Relaxed structures: Ag2RhCl6

One point defect at a time was put into Ag2RhCl6: Ag vacancy; Rh-on-Ag antisite; O interstitial. The perfect cell has 36 atoms. Its lattice was held, and the atoms relaxed.

A neutral Ag vacancy in Ag2RhCl6 (R-3), 36-atom cell, relaxed in r2SCAN+D3(BJ):
{"group": "R3", "cell": {"a": 13.042, "c": 16.319}, "sites": [["Ag", "3a", 0, 0, 0.6422], ["Ag", "9b", 0.0035, 0.5104, 0.3205], ["Ag", "9b", 0.1643, 0.3425, 0.0163], ["Cl", "9b", 0.0068, 0.1784, 0.265], ["Cl", "9b", 0.009, 0.6992, 0.2535], ["Cl", "9b", 0.0195, 0.8629, 0.0838], ["Cl", "9b", 0.0309, 0.3579, 0.414], ["Cl", "9b", 0.0321, 0.8363, 0.4254], ["Cl", "9b", 0.1536, 0.0155, 0.9191], ["Cl", "9b", 0.1629, 0.6767, 0.4051], ["Cl", "9b", 0.1687, 0.4697, 0.2403], ["Rh", "3a", 0, 0, 0.0017], ["Rh", "9b", 0.002, 0.5005, 0.0008]]}

A neutral Ag vacancy in Ag2RhCl6 (R-3), 36-atom cell, relaxed in rVV10:
{"group": "R3", "cell": {"a": 13.303, "c": 15.95}, "sites": [["Ag", "3a", 0, 0, 0.3291], ["Ag", "9b", 0.0005, 0.5031, 0.6729], ["Ag", "9b", 0.0058, 0.5028, 0.3261], ["Cl", "9b", 0.0124, 0.3605, 0.9134], ["Cl", "9b", 0.0161, 0.8253, 0.25], ["Cl", "9b", 0.022, 0.1828, 0.4195], ["Cl", "9b", 0.026, 0.6868, 0.4213], ["Cl", "9b", 0.1486, 0.0029, 0.0811], ["Cl", "9b", 0.15, 0.1471, 0.9129], ["Cl", "9b", 0.1543, 0.4764, 0.4157], ["Cl", "9b", 0.1748, 0.6907, 0.2525], ["Rh", "3a", 0, 0, 0.9961], ["Rh", "9b", 0.1658, 0.3349, 0.3345]]}

A neutral Rh-on-Ag antisite in Ag2RhCl6 (R-3), 36-atom cell, relaxed in r2SCAN+D3(BJ):
{"group": "R3", "cell": {"a": 13.042, "c": 16.319}, "sites": [["Ag", "3a", 0, 0, 0.6977], ["Ag", "9b", 0.0048, 0.499, 0.3241], ["Ag", "9b", 0.0113, 0.5087, 0.6715], ["Cl", "9b", 0.0112, 0.8554, 0.4136], ["Cl", "9b", 0.0116, 0.1582, 0.2541], ["Cl", "9b", 0.012, 0.3213, 0.415], ["Cl", "9b", 0.0125, 0.6513, 0.9179], ["Cl", "9b", 0.0143, 0.1526, 0.9091], ["Cl", "9b", 0.1544, 0.6952, 0.4182], ["Cl", "9b", 0.1556, 0.1334, 0.0759], ["Cl", "9b", 0.1695, 0.4724, 0.258], ["Rh", "3a", 0, 0, 0.333], ["Rh", "3a", 0, 0, 0.992], ["Rh", "9b", 0.0158, 0.5083, 0.0018]]}

A neutral Rh-on-Ag antisite in Ag2RhCl6 (R-3), 36-atom cell, relaxed in rVV10:
{"group": "R3", "cell": {"a": 13.303, "c": 15.95}, "sites": [["Ag", "3a", 0, 0, 0.3113], ["Ag", "9b", 0.1668, 0.3377, 0.0112], ["Ag", "9b", 0.1701, 0.8261, 0.6601], ["Cl", "9b", 0.0198, 0.8653, 0.9215], ["Cl", "9b", 0.0217, 0.3413, 0.2489], ["Cl", "9b", 0.0261, 0.821, 0.2471], ["Cl", "9b", 0.0291, 0.6811, 0.418], ["Cl", "9b", 0.0309, 0.1938, 0.4117], ["Cl", "9b", 0.1524, 0.013, 0.0934], ["Cl", "9b", 0.1571, 0.1443, 0.5821], ["Cl", "9b", 0.1584, 0.0107, 0.7467], ["Rh", "3a", 0, 0, 0.0083], ["Rh", "3a", 0, 0, 0.6653], ["Rh", "9b", 0.1736, 0.8255, 0.331]]}

A neutral O interstitial in Ag2RhCl6 (R-3), 36-atom cell, relaxed in r2SCAN+D3(BJ):
{"group": "R-3", "cell": {"a": 13.042, "c": 16.319}, "sites": [["Ag", "6c", 0, 0, 0.38], ["Ag", "18f", 0.0003, 0.4923, 0.6809], ["Cl", "18f", 0.0078, 0.6985, 0.2527], ["Cl", "18f", 0.0088, 0.1702, 0.2692], ["Cl", "18f", 0.0115, 0.8605, 0.0835], ["Cl", "18f", 0.0315, 0.8215, 0.4288], ["O", "3b", 0, 0, 0.5], ["Rh", "3a", 0, 0, 0], ["Rh", "9e", 0, 0.5, 0]]}

A neutral O interstitial in Ag2RhCl6 (R-3), 36-atom cell, relaxed in rVV10:
{"group": "R-3", "cell": {"a": 13.303, "c": 15.95}, "sites": [["Ag", "6c", 0, 0, 0.3732], ["Ag", "18f", 0.0016, 0.5074, 0.6836], ["Cl", "18f", 0.0064, 0.1483, 0.0866], ["Cl", "18f", 0.007, 0.3086, 0.2505], ["Cl", "18f", 0.0083, 0.8366, 0.2664], ["Cl", "18f", 0.0327, 0.21, 0.4321], ["O", "3b", 0, 0, 0.5], ["Rh", "3a", 0, 0, 0], ["Rh", "9e", 0, 0.5, 0]]}
